Relaxed crystal structures

K2Zn2Be2Si3O11 (Imma), relaxed in r2SCAN:
{"group": "Imma", "cell": {"a": 6.754, "b": 9.63, "c": 14.972}, "sites": [["K", "4e", 0, 0.25, 0.0507], ["K", "4e", 0, 0.25, 0.6379], ["Zn", "8g", 0.25, 0.0995, 0.25], ["Be", "8f", 0.3256, 0, 0], ["Si", "4e", 0, 0.25, 0.4022], ["Si", "8h", 0, 0.0901, 0.8657], ["O", "4e", 0, 0.25, 0.8259], ["O", "8h", 0, 0.0093, 0.2243], ["O", "8h", 0, 0.1115, 0.464], ["O", "8i", 0.1974, 0.25, 0.3391], ["O", "16j", 0.1995, 0.0652, 0.9209]]}

Li2ZnHfO4 (P2/c), relaxed in r2SCAN:
{"group": "P2/c", "cell": {"a": 5.306, "b": 5.988, "c": 5.379, "beta": 112.02}, "sites": [["Zn", "2e", 0, 0.8924, 0.25], ["Hf", "2f", 0.5, 0.6406, 0.25], ["Li", "2f", 0.5, 0.1244, 0.25], ["Li", "2e", 0, 0.3672, 0.25], ["O", "4g", 0.7585, 0.1259, 0.9841], ["O", "4g", 0.2707, 0.6166, 0.4914]]}

LiMg6Zn2ScO10 (C2/m), relaxed in r2SCAN:
{"group": "C2/m", "cell": {"a": 5.189, "b": 14.958, "c": 5.205, "beta": 109.86}, "sites": [["Sc", "2a", 0, 0, 0], ["Li", "2d", 0, 0.5, 0.5], ["Zn", "4g", 0, 0.3999, 0], ["Mg", "4h", 0, 0.1017, 0.5], ["Mg", "4g", 0, 0.2029, 0], ["Mg", "4h", 0, 0.3028, 0.5], ["O", "4i", 0.2409, 0, 0.7498], ["O", "8j", 0.2406, 0.1025, 0.2476], ["O", "8j", 0.2487, 0.201, 0.7471]]}

LiMg6Zn2ScO10 (C2/m), relaxed in r2SCAN:
{"group": "C2/m", "cell": {"a": 8.439, "b": 8.399, "c": 10.904, "beta": 101.19}, "sites": [["Sc", "2a", 0, 0, 0], ["Sc", "2b", 0, 0.5, 0], ["Li", "4e", 0.25, 0.25, 0], ["Zn", "4i", 0.8002, 0, 0.2005], ["Zn", "4i", 0.6014, 0, 0.4035], ["Mg", "4i", 0.3009, 0, 0.2018], ["Mg", "8j", 0.0508, 0.2506, 0.2024], ["Mg", "4i", 0.1001, 0, 0.4012], ["Mg", "8j", 0.3501, 0.2506, 0.4003], ["O", "4i", 0.2506, 0, 0.0036], ["O", "4g", 0, 0.2498, 0], ["O", "4i", 0.0543, 0, 0.1994], ["O", "4i", 0.5451, 0, 0.1969], ["O", "8j", 0.3021, 0.2504, 0.2079], ["O", "4i", 0.3474, 0, 0.3982], ["O", "4i", 0.8532, 0, 0.4037], ["O", "8j", 0.1002, 0.248, 0.4008]]}

LiMg8ScO10 (Cmmm), relaxed in r2SCAN:
{"group": "Cmmm", "cell": {"a": 4.203, "b": 21.268, "c": 4.202}, "sites": [["Li", "2a", 0, 0, 0], ["Mg", "4i", 0, 0.2001, 0], ["Mg", "4i", 0, 0.3989, 0], ["Mg", "4j", 0, 0.101, 0.5], ["Mg", "4j", 0, 0.2988, 0.5], ["Sc", "2c", 0.5, 0, 0.5], ["O", "2b", 0.5, 0, 0], ["O", "2d", 0, 0, 0.5], ["O", "4i", 0, 0.1036, 0], ["O", "4i", 0, 0.2996, 0], ["O", "4j", 0, 0.2004, 0.5], ["O", "4j", 0, 0.4003, 0.5]]}
